Relaxed structures: F-43m YNiSb(100) on P4/nmm ThOTe(001)

4 cells of YNiSb(100) on 5 of ThOTe(001), with [01-1] along [120]; the film is strained by +3.5% and +3.5% in the plane and −1.3% along its normal. The learned potential PET-MAD placed the film on the substrate, for up to three pairs of terminations. DFT then relaxed up to 6 Å on each side of the interface, with the rest of the substrate held and the rest of the film rigid, and the same atoms of each slab alone.

The interface (28 Ni, 30 O, 28 Sb, 30 Te, 30 Th and 28 Y atoms), relaxed in r2SCAN+rVV10:
174
Lattice="4.1307 8.2614 0 -8.2614 4.1307 0 0 0 57.6" pbc="T T F"
Te -6.199 4.131 7.035
Te -2.068 4.131 7.035
Te 2.063 4.131 7.035
Te -2.068 8.262 7.035
Te 2.063 8.262 7.035
Th -0.004 2.065 8.586
Th -4.135 6.196 8.586
Th -0.004 6.196 8.586
Th -4.135 10.326 8.586
Th -0.004 10.326 8.586
O 0 -0.001 9.827
O -2.066 2.066 9.829
O -4.131 4.13 9.827
O 0 4.13 9.827
O -6.197 6.196 9.829
O -2.066 6.196 9.829
O 2.065 6.196 9.829
O -4.131 8.261 9.827
O 0 8.261 9.827
O -2.066 10.327 9.829
Th -6.199 4.132 11.096
Th -2.068 4.132 11.096
Th 2.063 4.132 11.096
Th -2.068 8.262 11.096
Th 2.063 8.262 11.096
Te -4.131 2.065 12.564
Te 0 2.065 12.564
Te -4.131 6.196 12.564
Te 0 6.196 12.564
Te -4.131 10.327 12.564
Te -6.196 4.131 14.692
Te -2.065 4.131 14.692
Te 2.065 4.131 14.692
Te -2.065 8.261 14.692
Te 2.065 8.261 14.692
Th -4.131 2.065 16.18
Th 0 2.065 16.18
Th -4.131 6.196 16.18
Th 0 6.196 16.18
Th -4.131 10.327 16.18
O 0 0 17.461
O -2.065 2.065 17.461
O -4.131 4.131 17.461
O 0 4.131 17.461
O -6.196 6.196 17.461
O -2.065 6.196 17.461
O 2.065 6.196 17.461
O -4.131 8.261 17.461
O 0 8.261 17.461
O -2.065 10.327 17.461
Th -6.196 4.131 18.741
Th -2.065 4.131 18.741
Th 2.065 4.131 18.741
Th -2.065 8.261 18.741
Th 2.065 8.261 18.741
Te -4.131 2.065 20.23
Te 0 2.065 20.23
Te -4.131 6.196 20.23
Te 0 6.196 20.23
Te -4.131 10.327 20.23
Te -6.196 4.131 22.358
Te -2.065 4.131 22.358
Te 2.065 4.131 22.358
Te -2.065 8.261 22.358
Te 2.065 8.261 22.358
Th -4.116 2.065 23.823
Th 0 2.065 23.828
Th -4.147 6.194 23.823
Th 0 6.194 23.811
Th -4.132 10.328 23.811
O -2.027 2.054 25.084
O -4.131 4.129 25.11
O -0.002 4.158 25.131
O -6.236 6.205 25.085
O -2.057 6.208 25.124
O -4.136 8.242 25.113
O 0.004 8.277 25.112
O -2.075 10.312 25.124
O -4.13 12.361 25.131
O 2.065 6.195 25.155
Th -2.067 8.26 26.308
Th -6.186 4.141 26.376
Th -2.077 4.117 26.375
Th 2.041 4.143 26.386
Th 2.088 8.246 26.384
Te -4.011 2.082 27.881
Te -4.252 6.174 27.883
Te -0.053 6.248 27.949
Te -0.002 2.062 27.959
Te -4.081 10.269 27.951
Ni -4.135 4.124 29.395
Ni 2.062 6.183 29.392
Y -1.875 2.978 30.783
Y -6.4 5.258 30.783
Y -0.14 7.312 30.9
Y -4 9.181 30.895
Sb 1.152 4.225 30.959
Sb -3.062 6.019 31.008
Sb 2.967 8.142 30.958
Sb -1.08 10.478 31.004
Ni -1.013 5.129 32.461
Ni -5.144 7.171 32.451
Ni 1 9.324 32.451
Ni -3.13 11.365 32.459
Sb -2.044 3.076 33.983
Y 1.051 4.115 34.044
Sb -6.23 5.155 33.983
Sb -0.026 7.225 34.021
Y 3.066 8.246 34.043
Sb -4.118 9.267 34.019
Y -3.101 6.154 34.065
Y -1.044 10.338 34.064
Ni -0.007 2.05 35.585
Ni -4.137 4.115 35.585
Ni 2.059 6.181 35.585
Ni -2.072 8.246 35.585
Y -2.072 3.083 37.142
Sb 1.026 4.115 37.142
Y -6.203 5.148 37.142
Sb -3.105 6.181 37.142
Y -0.007 7.213 37.142
Sb 3.091 8.246 37.142
Y -4.137 9.279 37.142
Sb -1.039 10.311 37.142
Ni -1.039 5.148 38.699
Ni -5.17 7.213 38.699
Ni 1.026 9.279 38.699
Ni -3.105 11.344 38.699
Sb -2.072 3.083 40.256
Y 1.026 4.115 40.256
Sb -6.203 5.148 40.256
Y -3.105 6.181 40.256
Sb -0.007 7.213 40.256
Y 3.091 8.246 40.256
Sb -4.137 9.279 40.256
Y -1.039 10.311 40.256
Ni -0.007 2.05 41.813
Ni -4.137 4.115 41.813
Ni 2.059 6.181 41.813
Ni -2.072 8.246 41.813
Y -2.072 3.083 43.37
Sb 1.026 4.115 43.37
Y -6.203 5.148 43.37
Sb -3.105 6.181 43.37
Y -0.007 7.213 43.37
Sb 3.091 8.246 43.37
Y -4.137 9.279 43.37
Sb -1.039 10.311 43.37
Ni -1.039 5.148 44.928
Ni -5.17 7.213 44.928
Ni 1.026 9.279 44.928
Ni -3.105 11.344 44.928
Sb -2.073 3.073 46.471
Y 1.021 4.122 46.478
Sb -6.195 5.159 46.47
Y -3.094 6.178 46.478
Sb 0.001 7.224 46.47
Y 3.102 8.243 46.478
Sb -4.138 9.269 46.471
Y -1.045 10.318 46.478
Ni -0.004 2.054 48.013
Ni -4.135 4.119 48.014
Ni 2.061 6.184 48.014
Ni -2.07 8.249 48.013
Y -6.152 5.244 49.547
Y 0.044 7.309 49.547
Y -2.11 2.999 49.551
Sb 1.023 4.126 49.623
Sb -3.091 6.183 49.622
Sb 3.105 8.248 49.622
Y -4.176 9.195 49.551
Sb -1.042 10.322 49.623
Ni -1.037 5.152 50.58
Ni -3.103 11.348 50.58

The strained slab of F-43m YNiSb(100) alone (28 Ni, 28 Sb and 28 Y atoms), relaxed in r2SCAN+rVV10:
84
Lattice="4.1307 8.2614 0 -8.2614 4.1307 0 0 0 34.56" pbc="T T F"
Ni -4.142 4.104 7.01
Ni 2.054 6.17 7.01
Sb 1.021 4.107 7.906
Sb -3.111 6.168 7.906
Sb 3.084 8.234 7.906
Sb -1.044 10.304 7.906
Y -1.982 3.025 7.971
Y -6.305 5.187 7.971
Y -0.109 7.252 7.971
Y -4.047 9.221 7.971
Ni -1.043 5.137 9.532
Ni -5.175 7.202 9.532
Ni 1.021 9.268 9.532
Ni -3.108 11.334 9.532
Y 1.027 4.117 11.049
Y -3.115 6.16 11.048
Y 3.082 8.225 11.048
Y -1.038 10.313 11.049
Sb -2.068 3.069 11.054
Sb -6.215 5.142 11.054
Sb -0.019 7.208 11.054
Sb -4.133 9.265 11.054
Ni -0.009 2.04 12.606
Ni -4.14 4.105 12.606
Ni 2.056 6.17 12.606
Ni -2.074 8.236 12.606
Y -2.074 3.072 14.163
Sb 1.024 4.105 14.163
Y -6.205 5.138 14.163
Sb -3.107 6.17 14.163
Y -0.009 7.203 14.163
Sb 3.089 8.236 14.163
Y -4.14 9.268 14.163
Sb -1.042 10.301 14.163
Ni -1.042 5.138 15.72
Ni -5.172 7.203 15.72
Ni 1.024 9.268 15.72
Ni -3.107 11.334 15.72
Sb -2.074 3.072 17.278
Y 1.024 4.105 17.278
Sb -6.205 5.138 17.278
Y -3.107 6.17 17.278
Sb -0.009 7.203 17.278
Y 3.089 8.236 17.278
Sb -4.14 9.268 17.278
Y -1.042 10.301 17.278
Ni -0.009 2.04 18.835
Ni -4.14 4.105 18.835
Ni 2.056 6.17 18.835
Ni -2.074 8.236 18.835
Y -2.074 3.072 20.392
Sb 1.024 4.105 20.392
Y -6.205 5.138 20.392
Sb -3.107 6.17 20.392
Y -0.009 7.203 20.392
Sb 3.089 8.236 20.392
Y -4.14 9.268 20.392
Sb -1.042 10.301 20.392
Ni -1.042 5.138 21.949
Ni -5.172 7.203 21.949
Ni 1.024 9.268 21.949
Ni -3.107 11.334 21.949
Sb -2.075 3.062 23.492
Y 1.018 4.112 23.5
Sb -6.197 5.149 23.492
Y -3.097 6.168 23.5
Sb -0.001 7.214 23.492
Y 3.099 8.233 23.5
Sb -4.14 9.258 23.492
Y -1.047 10.308 23.5
Ni -0.007 2.043 25.034
Ni -4.137 4.109 25.036
Ni 2.059 6.174 25.036
Ni -2.072 8.239 25.034
Y -2.113 2.989 26.572
Sb 1.02 4.115 26.644
Y -6.155 5.234 26.568
Sb -3.094 6.173 26.643
Y 0.041 7.299 26.568
Sb 3.102 8.238 26.643
Y -4.178 9.185 26.572
Sb -1.045 10.312 26.644
Ni -1.04 5.141 27.602
Ni -3.105 11.338 27.602
